Relaxed structures: Pnma CaZrO3(100) on Fm-3m CaF2(110)

1 cell of CaZrO3(100) on 2 of CaF2(110), with [001] along [001]; the film is strained by −2.6% and −4.0% in the plane and +2.2% along its normal. The learned potential PET-MAD placed the film on the substrate, for up to three pairs of terminations. DFT then relaxed up to 6 Å on each side of the interface, with the rest of the substrate held and the rest of the film rigid, and the same atoms of each slab alone.

The interface (34 Ca, 40 F, 42 O and 14 Zr atoms), relaxed in r2SCAN+rVV10:
130
Lattice="0 5.4269 0 -7.6747 0 0 0 0 53.76" pbc="T T F"
F -7.672 1.426 7.409
F -3.835 1.426 7.409
F -7.671 4 7.417
F -3.834 4 7.417
Ca -5.753 2.713 7.596
Ca -1.916 2.713 7.596
Ca -7.673 0 9.268
Ca -3.836 0 9.268
F -5.754 1.349 9.371
F -1.917 1.349 9.371
F -5.754 4.078 9.373
F -1.916 4.078 9.373
F -7.673 1.355 11.254
F -3.836 1.355 11.254
Ca -5.755 2.713 11.29
Ca -1.918 2.713 11.29
F -7.674 4.071 11.255
F -3.836 4.071 11.255
Ca -3.837 0 13.184
Ca 0 0 13.184
F -5.756 1.357 13.184
F -1.919 1.357 13.184
F -5.756 4.07 13.184
F -1.919 4.07 13.184
F -3.837 1.357 15.103
F 0 1.357 15.103
Ca -5.756 2.713 15.103
Ca -1.919 2.713 15.103
F -3.837 4.07 15.103
F 0 4.07 15.103
Ca -3.837 0 17.022
Ca 0 0 17.022
F -5.756 1.357 17.022
F -1.919 1.357 17.022
F -5.756 4.07 17.022
F -1.919 4.07 17.022
F -3.837 1.357 18.94
F 0 1.357 18.94
Ca -5.756 2.713 18.94
Ca -1.919 2.713 18.94
F -3.837 4.07 18.94
F 0 4.07 18.94
F -5.757 1.322 20.843
F -1.911 1.369 20.831
F -5.751 4.032 20.826
Ca -7.67 0.002 20.86
Ca -3.845 0.006 20.864
F -1.93 4.103 20.914
F -0.018 1.42 22.702
F -3.796 1.479 22.68
Ca -5.768 2.632 22.733
Ca -1.886 2.816 22.811
F -7.477 4.128 22.86
F -4.089 4.168 22.92
F -1.927 4.312 24.444
Ca -3.631 0.256 24.638
F -1.882 1.574 24.633
Ca -0.139 0.165 24.685
F -5.729 1.153 24.662
F -6.798 3.339 26.14
O -3.735 0.429 26.837
O -0.238 0.487 26.872
Ca -5.851 1.435 27.383
O -1.986 3.551 27.526
Zr -0.073 4.197 27.879
Ca -1.962 1.422 28.07
Zr -3.814 4.275 28.084
O -5.784 4.746 28.274
O -4.335 2.444 28.966
O -7.271 2.463 29.014
O -3.366 5.192 29.74
O -0.484 5.154 29.681
O -1.978 2.123 30.48
Ca -5.891 4.096 30.491
Zr -3.896 1.511 30.802
Zr -0.062 1.459 30.761
O -5.807 0.836 31.095
Ca -1.929 4.255 31.243
O -7.313 3.112 31.994
O -4.356 3.137 31.979
O -3.451 0.421 32.582
O -0.516 0.421 32.58
Ca -5.816 1.555 33.394
O -1.982 3.541 33.475
Zr -3.902 4.185 33.759
Zr -0.064 4.184 33.757
O -5.822 4.829 34.043
Ca -1.985 1.387 34.123
O -7.287 2.52 34.936
O -4.352 2.521 34.936
O -3.451 5.234 35.528
O -0.516 5.235 35.528
Ca -5.824 4.101 36.342
O -1.984 2.115 36.424
Zr -3.901 1.471 36.706
Zr -0.063 1.471 36.705
O -5.818 0.827 36.99
Ca -1.979 4.27 37.07
O -7.287 3.133 37.884
O -4.356 3.135 37.883
O -3.451 0.421 38.477
O -0.516 0.421 38.475
Ca -5.816 1.555 39.288
O -1.982 3.541 39.37
Zr -3.902 4.185 39.654
Zr -0.064 4.184 39.652
O -5.822 4.829 39.938
Ca -1.985 1.387 40.018
O -7.287 2.52 40.831
O -4.352 2.521 40.831
O -3.437 5.255 41.39
O -0.531 5.254 41.39
Ca -5.822 4.092 42.23
O -1.983 2.127 42.331
Zr -3.891 1.442 42.616
Zr -0.075 1.442 42.614
O -5.82 0.848 42.915
Ca -1.984 4.304 42.9
O -7.394 3.183 43.757
O -4.244 3.186 43.754
O -3.453 0.323 44.283
O -0.512 0.322 44.282
Ca -5.825 1.403 45.283
Zr -3.951 4.029 45.58
Zr -0.018 4.028 45.581
Ca -1.985 1.269 45.868
O -5.822 4.717 46.025
O -1.985 4.367 46.15
O -7.659 2.255 46.347
O -3.988 2.254 46.343

The strained slab of Pnma CaZrO3(100) alone (14 Ca, 42 O and 14 Zr atoms), relaxed in r2SCAN+rVV10:
70
Lattice="0 5.4269 0 -7.6747 0 0 0 0 33.6" pbc="T T F"
O -3.809 0.65 7.154
O -0.153 0.649 7.153
O -5.819 3.987 7.377
O -1.982 3.613 7.474
Ca -5.819 1.635 7.63
Zr -3.846 4.306 7.919
Zr -0.117 4.306 7.919
Ca -1.98 1.499 8.226
O -7.297 2.586 9.215
O -4.344 2.587 9.216
O -3.554 5.156 9.744
O -0.412 5.158 9.742
O -1.983 2.06 10.601
Ca -5.82 4.027 10.583
Zr -3.912 1.467 10.89
Zr -0.053 1.467 10.891
O -5.82 0.779 11.162
Ca -1.983 4.246 11.281
O -7.272 3.089 12.104
O -4.368 3.088 12.105
O -3.451 0.391 12.676
O -0.516 0.39 12.674
Ca -5.816 1.524 13.488
O -1.982 3.51 13.569
Zr -3.902 4.155 13.853
Zr -0.064 4.153 13.851
O -5.822 4.798 14.137
Ca -1.986 1.357 14.217
O -7.287 2.489 15.03
O -4.352 2.491 15.03
O -3.451 5.204 15.622
O -0.516 5.205 15.622
Ca -5.824 4.07 16.436
O -1.984 2.085 16.518
Zr -3.902 1.44 16.8
Zr -0.064 1.44 16.799
O -5.819 0.796 17.084
Ca -1.98 4.239 17.164
O -7.287 3.103 17.978
O -4.356 3.105 17.977
O -3.451 0.391 18.571
O -0.516 0.39 18.569
Ca -5.816 1.524 19.382
O -1.982 3.51 19.463
Zr -3.902 4.155 19.748
Zr -0.064 4.153 19.746
O -5.822 4.798 20.032
Ca -1.986 1.357 20.112
O -7.287 2.489 20.925
O -4.352 2.491 20.925
O -3.437 5.225 21.484
O -0.532 5.224 21.484
Ca -5.822 4.061 22.324
O -1.984 2.096 22.426
Zr -3.892 1.411 22.71
Zr -0.075 1.411 22.708
O -5.82 0.817 23.009
Ca -1.985 4.274 22.994
O -4.244 3.156 23.848
O -7.394 3.153 23.851
O -3.454 0.293 24.377
O -0.512 0.291 24.377
Ca -5.826 1.373 25.377
Zr -3.951 3.998 25.674
Zr -0.018 3.997 25.675
Ca -1.985 1.238 25.962
O -5.822 4.686 26.119
O -1.985 4.337 26.244
O -7.659 2.224 26.441
O -3.989 2.224 26.437
